Relaxed structures from a DFT study of the etch step (*Si)2SiCl2 + HCl(g) → (*Si)SiCl3 + *SiH (HCl breaking the Si-Si back bond; once the site has reacted with 1 HCl) on Si(111), with one H on each top Si atom

They can include metastable forms and reference structures, such as a clean host or a free molecule. Learned potentials proposed many of the starting structures, and made any amorphous part.

A slab (Cl3H19Si54), relaxed in r2SCAN+rVV10 with the first 27 atoms held:
76
Lattice="11.531 0 0 -5.7655 9.9861 0 0 0 25" pbc="T T F"
H 1.922 1.11 6
H 5.765 1.11 6
H 9.609 1.11 6
H 0 4.438 6
H 3.844 4.438 6
H 7.687 4.438 6
H -1.922 7.767 6
H 1.922 7.767 6
H 5.766 7.767 6
Si 1.922 1.11 7.496
Si 5.765 1.11 7.496
Si 9.609 1.11 7.496
Si 0 4.438 7.496
Si 3.844 4.438 7.496
Si 7.687 4.438 7.496
Si -1.922 7.767 7.496
Si 1.922 7.767 7.496
Si 5.766 7.767 7.496
Si 0 0 8.28
Si 3.844 0 8.28
Si 7.687 0 8.28
Si -1.922 3.329 8.28
Si 1.922 3.329 8.28
Si 5.766 3.329 8.28
Si -3.844 6.657 8.28
Si 0 6.657 8.28
Si 3.844 6.657 8.28
Si 3.855 0.037 10.649
Si 11.516 -0.001 10.626
Si 5.758 3.331 10.636
Si 9.602 3.317 10.623
Si 0.039 6.647 10.648
Si 3.843 6.649 10.636
Si -3.799 6.684 10.574
Si 1.913 9.98 10.629
Si 1.916 3.323 10.654
Si 5.824 5.581 11.308
Si -0.013 2.212 11.432
Si 7.676 2.213 11.412
Si -1.912 5.548 11.354
Si -3.839 8.884 11.358
Si -0.006 8.872 11.429
Si 3.831 8.867 11.418
Si 3.834 2.257 11.518
Si 1.953 5.517 11.514
Si 5.845 5.587 13.62
Si -1.993 5.548 13.673
Si -3.886 8.811 13.678
Si -0.047 2.195 13.786
Si 7.647 2.193 13.76
H 4.55 4.831 13.776
Si -0.034 8.856 13.783
Si 3.8 8.85 13.77
Si 3.773 2.145 13.922
Si 1.835 5.516 13.918
Si 1.827 0.976 14.528
Si 9.562 1.082 14.535
Si -0.156 4.43 14.527
Si 7.664 4.417 14.486
Si -1.972 7.738 14.499
Si 5.733 7.744 14.492
Si 5.755 1.077 14.589
Si 1.884 7.763 14.59
Si 3.292 4.111 15.177
H 1.754 0.766 15.997
H 9.561 1.085 16.029
H -0.364 4.493 15.999
H 7.708 4.489 15.974
H -2.013 7.708 15.991
H 5.818 7.742 15.98
H 5.847 1.057 16.077
H 1.895 7.836 16.082
Cl 4.724 4.907 16.47
Cl 2.053 3.421 16.769
H 3.262 1.65 17.82
Cl 3.788 0.572 18.296

A slab (Cl3H19Si54), relaxed in r2SCAN+rVV10 with the first 27 atoms held:
76
Lattice="11.531 0 0 -5.7655 9.9861 0 0 0 25" pbc="T T F"
H 1.922 1.11 6
H 5.765 1.11 6
H 9.609 1.11 6
H 0 4.438 6
H 3.844 4.438 6
H 7.687 4.438 6
H -1.922 7.767 6
H 1.922 7.767 6
H 5.766 7.767 6
Si 1.922 1.11 7.496
Si 5.765 1.11 7.496
Si 9.609 1.11 7.496
Si 0 4.438 7.496
Si 3.844 4.438 7.496
Si 7.687 4.438 7.496
Si -1.922 7.767 7.496
Si 1.922 7.767 7.496
Si 5.766 7.767 7.496
Si 0 0 8.28
Si 3.844 0 8.28
Si 7.687 0 8.28
Si -1.922 3.329 8.28
Si 1.922 3.329 8.28
Si 5.766 3.329 8.28
Si -3.844 6.657 8.28
Si 0 6.657 8.28
Si 3.844 6.657 8.28
Si 3.856 0.04 10.648
Si 11.518 -0.001 10.623
Si 5.759 3.333 10.636
Si 9.602 3.316 10.626
Si 0.037 6.648 10.648
Si 3.842 6.649 10.636
Si -3.798 6.684 10.574
Si 1.913 9.981 10.63
Si 1.915 3.325 10.654
Si 5.825 5.582 11.307
Si -0.011 2.21 11.433
Si 7.674 2.212 11.418
Si -1.913 5.546 11.358
Si -3.837 8.886 11.355
Si -0.006 8.873 11.428
Si 3.834 8.869 11.412
Si 3.834 2.261 11.515
Si 1.95 5.519 11.517
Si 5.842 5.591 13.619
Si -1.997 5.543 13.678
Si -3.88 8.811 13.674
Si -0.042 2.19 13.788
Si 7.646 2.192 13.77
H 4.541 4.843 13.774
Si -0.032 8.854 13.782
Si 3.803 8.851 13.761
Si 3.774 2.155 13.919
Si 1.827 5.52 13.922
Si 1.838 0.975 14.529
Si 9.565 1.079 14.536
Si -0.159 4.423 14.529
Si 7.656 4.418 14.491
Si -1.97 7.736 14.499
Si 5.737 7.75 14.488
Si 5.747 1.075 14.59
Si 1.891 7.769 14.589
Si 3.285 4.119 15.178
H 1.79 0.761 16.001
H 9.566 1.076 16.03
H -0.377 4.469 15.998
H 7.693 4.492 15.979
H -2.014 7.714 15.992
H 5.822 7.754 15.976
H 5.815 1.046 16.082
H 1.919 7.857 16.077
Cl 4.692 4.959 16.472
Cl 2.067 3.393 16.769
H 1.151 5.325 17.823
Cl 0.498 6.324 18.314

A slab (Cl3H19Si54), relaxed in r2SCAN+rVV10 with the first 27 atoms held:
76
Lattice="11.531 0 0 -5.7655 9.9861 0 0 0 25" pbc="T T F"
H 1.922 1.11 6
H 5.766 1.11 6
H 9.609 1.11 6
H 0 4.438 6
H 3.844 4.438 6
H 7.687 4.438 6
H -1.922 7.767 6
H 1.922 7.767 6
H 5.766 7.767 6
Si 1.922 1.11 7.496
Si 5.766 1.11 7.496
Si 9.609 1.11 7.496
Si 0 4.438 7.496
Si 3.844 4.438 7.496
Si 7.687 4.438 7.496
Si -1.922 7.767 7.496
Si 1.922 7.767 7.496
Si 5.766 7.767 7.496
Si 0 0 8.28
Si 3.844 0 8.28
Si 7.687 0 8.28
Si -1.922 3.329 8.28
Si 1.922 3.329 8.28
Si 5.766 3.329 8.28
Si -3.844 6.658 8.28
Si 0 6.658 8.28
Si 3.844 6.658 8.28
Si 9.611 3.319 10.61
Si 3.845 6.643 10.633
Si -3.837 6.675 10.596
Si -0.002 6.673 10.597
Si 1.927 9.977 10.626
Si 5.761 9.976 10.625
Si 3.845 0.066 10.684
Si 1.93 3.328 10.656
Si 5.76 3.331 10.655
Si -1.92 5.552 11.325
Si -0.003 2.211 11.397
Si 7.693 2.211 11.399
Si 1.896 5.556 11.401
Si 5.797 5.557 11.399
Si -3.837 8.879 11.4
Si -0.004 8.879 11.399
Si 3.845 8.858 11.418
Si 3.845 2.297 11.62
Si -1.92 5.531 13.634
Si -0.016 2.176 13.736
Si 7.708 2.177 13.736
Si 1.809 5.508 13.741
Si 5.881 5.504 13.738
Si -3.87 8.777 13.738
Si 0.029 8.781 13.736
Si 3.844 8.811 13.771
Si 3.844 2.058 14.12
H 4.726 4.674 14.143
H 2.967 4.685 14.156
Si 9.612 1.05 14.514
Si -0.096 4.398 14.479
Si 7.787 4.4 14.479
Si -1.919 7.71 14.493
Si 1.934 7.691 14.544
Si 5.754 7.686 14.543
Si 1.814 0.96 14.561
Si 5.878 0.963 14.56
H 1.58 0.876 16.029
H 6.114 0.877 16.028
H 9.613 1.085 16.008
H -0.292 4.464 15.952
H 7.978 4.464 15.954
H -1.918 7.661 15.987
H 1.905 7.717 16.037
H 5.785 7.718 16.037
Si 3.843 3.047 16.326
Cl 2.222 4.132 16.96
Cl 5.459 4.145 16.955
Cl 3.849 1.392 17.564
